Relaxed structures: Au(111) on In2O3(01−12) (corundum structure)

The metal film is strained to fit the substrate, and the learned potential PET-MAD placed it. DFT then relaxed the substrate's upper half and the film's two nearest planes, with the rest of the film rigid.

The strained film alone (52 Au atoms), relaxed in r2SCAN+rVV10:
52
Lattice="5.4973 5.7782 0 -10.9946 5.7782 0 0 0 30.7799" pbc="T T F"
Au -0.152 1.251 18.094
Au -4.771 3.073 18.061
Au -1.817 3.486 18.075
Au 1.103 3.93 18.075
Au 4.105 4.396 18.071
Au -6.425 5.329 18.064
Au -3.465 5.751 18.065
Au -0.564 6.167 18.071
Au 2.39 6.601 18.065
Au -8.125 7.545 18.078
Au -5.153 7.986 18.07
Au -2.184 8.436 18.068
Au -3.877 10.652 18.079
Au -1.752 1.798 20.446
Au 1.222 2.248 20.441
Au -6.358 3.612 20.445
Au -3.424 4.039 20.436
Au 2.485 4.912 20.438
Au -8.054 5.829 20.445
Au -5.089 6.277 20.438
Au -2.144 6.715 20.446
Au 0.804 7.145 20.439
Au -6.788 8.489 20.447
Au -3.82 8.942 20.44
Au -5.536 11.141 20.446
Au -0.474 4.473 20.451
Au -3.351 2.358 22.768
Au -0.391 2.803 22.768
Au 2.569 3.247 22.768
Au -5.042 4.581 22.768
Au -2.082 5.025 22.768
Au 0.878 5.469 22.768
Au 3.838 5.914 22.768
Au -9.694 6.358 22.768
Au -6.734 6.803 22.768
Au -3.774 7.247 22.768
Au -0.814 7.692 22.768
Au -5.465 9.47 22.768
Au -2.505 9.914 22.768
Au -0.25 1.173 25.135
Au -4.901 2.951 25.135
Au -1.941 3.395 25.135
Au 1.019 3.84 25.135
Au 3.979 4.284 25.135
Au -6.593 5.173 25.135
Au -3.633 5.618 25.135
Au -0.673 6.062 25.135
Au 2.287 6.507 25.135
Au -8.284 7.396 25.135
Au -5.324 7.84 25.135
Au -2.364 8.285 25.135
Au -4.056 10.507 25.135

The substrate's slab alone (36 In and 54 O atoms), relaxed in r2SCAN+rVV10:
90
Lattice="5.4973 5.7782 0 -10.9946 5.7782 0 0 0 30.7799" pbc="T T F"
O 0.818 1.825 5.5
O -3.57 4.714 5.5
O 1.928 4.714 5.5
O -4.679 7.603 5.5
O 0.818 7.603 5.5
O -3.57 10.492 5.5
In -5.377 3.78 5.866
In 0.12 3.78 5.866
In -8.369 6.669 5.866
In -2.872 6.669 5.866
In 2.625 6.669 5.866
In -5.377 9.558 5.866
O -1.636 2.499 6.536
O -6.613 5.388 6.536
O -1.116 5.388 6.536
O 4.381 5.388 6.536
O -7.133 8.277 6.536
O -1.636 8.277 6.536
In -0.019 1.202 7.461
In -2.733 4.092 7.462
In 2.764 4.092 7.462
In -5.516 6.981 7.461
In -0.019 6.981 7.461
In -2.733 9.87 7.462
O -4.676 3.287 7.88
O 0.821 3.287 7.88
O -9.07 6.176 7.88
O -3.573 6.176 7.88
O 1.924 6.176 7.88
O -4.676 9.066 7.88
O -0.824 1.434 9.427
O -7.424 4.324 9.427
O -1.926 4.324 9.427
O 3.571 4.324 9.427
O -6.321 7.213 9.427
O -0.824 7.213 9.427
In -5.497 3.504 9.801
In 0 3.504 9.801
In -8.248 6.393 9.801
In -2.75 6.393 9.801
In 2.747 6.393 9.801
In -5.497 9.283 9.801
O -3.869 2.204 10.639
O 1.629 2.204 10.639
O -4.378 5.093 10.639
O 1.12 5.093 10.639
O -3.868 7.982 10.639
O -4.378 10.871 10.639
In -0.001 0.904 11.472
In -2.75 3.793 11.472
In 2.748 3.793 11.472
In -5.498 6.682 11.472
In -0.001 6.682 11.472
In -2.75 9.571 11.472
O -0.824 2.974 11.845
O -7.424 5.862 11.845
O -1.927 5.862 11.845
O 3.571 5.862 11.845
O -6.321 8.752 11.845
O -0.824 8.752 11.845
O 0.82 1.12 13.392
O -3.573 4.009 13.392
O 1.925 4.009 13.392
O -4.677 6.898 13.392
O 0.82 6.898 13.392
O -3.573 9.787 13.392
In -5.516 3.205 13.81
In -0.019 3.205 13.81
In -8.231 6.094 13.81
In -2.734 6.094 13.81
In 2.763 6.094 13.81
In -5.516 8.983 13.81
O -1.636 1.908 14.735
O -6.614 4.797 14.735
O -1.117 4.797 14.735
O 4.38 4.797 14.735
O -7.134 7.686 14.735
O -1.636 7.686 14.735
In 0.119 0.627 15.405
In -2.873 3.516 15.405
In 2.625 3.516 15.405
In -5.378 6.405 15.405
In 0.119 6.405 15.405
In -2.873 9.294 15.405
O -4.681 2.584 15.771
O 0.817 2.584 15.771
O -9.068 5.473 15.771
O -3.57 5.473 15.771
O 1.927 5.473 15.771
O -4.681 8.362 15.771

The strained film alone (52 Au atoms), relaxed in r2SCAN+rVV10:
52
Lattice="5.4973 5.7782 0 -10.9946 5.7782 0 0 0 30.7799" pbc="T T F"
Au -1.073 1.726 17.812
Au 1.887 2.171 17.812
Au -5.724 3.504 17.812
Au -2.764 3.949 17.812
Au 0.196 4.393 17.812
Au 3.156 4.837 17.812
Au -7.416 5.726 17.812
Au -4.456 6.171 17.812
Au -1.496 6.615 17.812
Au 1.464 7.06 17.812
Au -6.147 8.393 17.812
Au -3.187 8.838 17.812
Au -4.879 11.06 17.812
Au -2.667 2.271 20.2
Au 0.294 2.716 20.2
Au -7.318 4.049 20.2
Au -4.358 4.494 20.2
Au -1.398 4.938 20.2
Au 1.562 5.382 20.2
Au 4.522 5.827 20.2
Au -9.01 6.271 20.2
Au -6.049 6.716 20.2
Au -3.089 7.16 20.2
Au -0.129 7.605 20.2
Au -7.741 8.938 20.2
Au -4.781 9.383 20.2
Au 0.389 1.053 22.526
Au -4.263 2.831 22.526
Au -1.303 3.276 22.526
Au 1.657 3.72 22.526
Au -5.954 5.054 22.526
Au -2.994 5.498 22.526
Au -0.034 5.943 22.526
Au 2.926 6.387 22.526
Au -7.646 7.276 22.526
Au -4.686 7.721 22.526
Au -1.726 8.165 22.526
Au -6.377 9.943 22.526
Au -3.417 10.387 22.526
Au -1.162 1.646 24.894
Au 1.798 2.09 24.894
Au -5.813 3.424 24.894
Au -2.853 3.868 24.894
Au 0.107 4.313 24.894
Au 3.067 4.757 24.894
Au -7.505 5.646 24.894
Au -4.545 6.091 24.894
Au -1.585 6.535 24.894
Au 1.375 6.98 24.894
Au -6.236 8.313 24.894
Au -3.276 8.758 24.894
Au -4.967 10.98 24.894
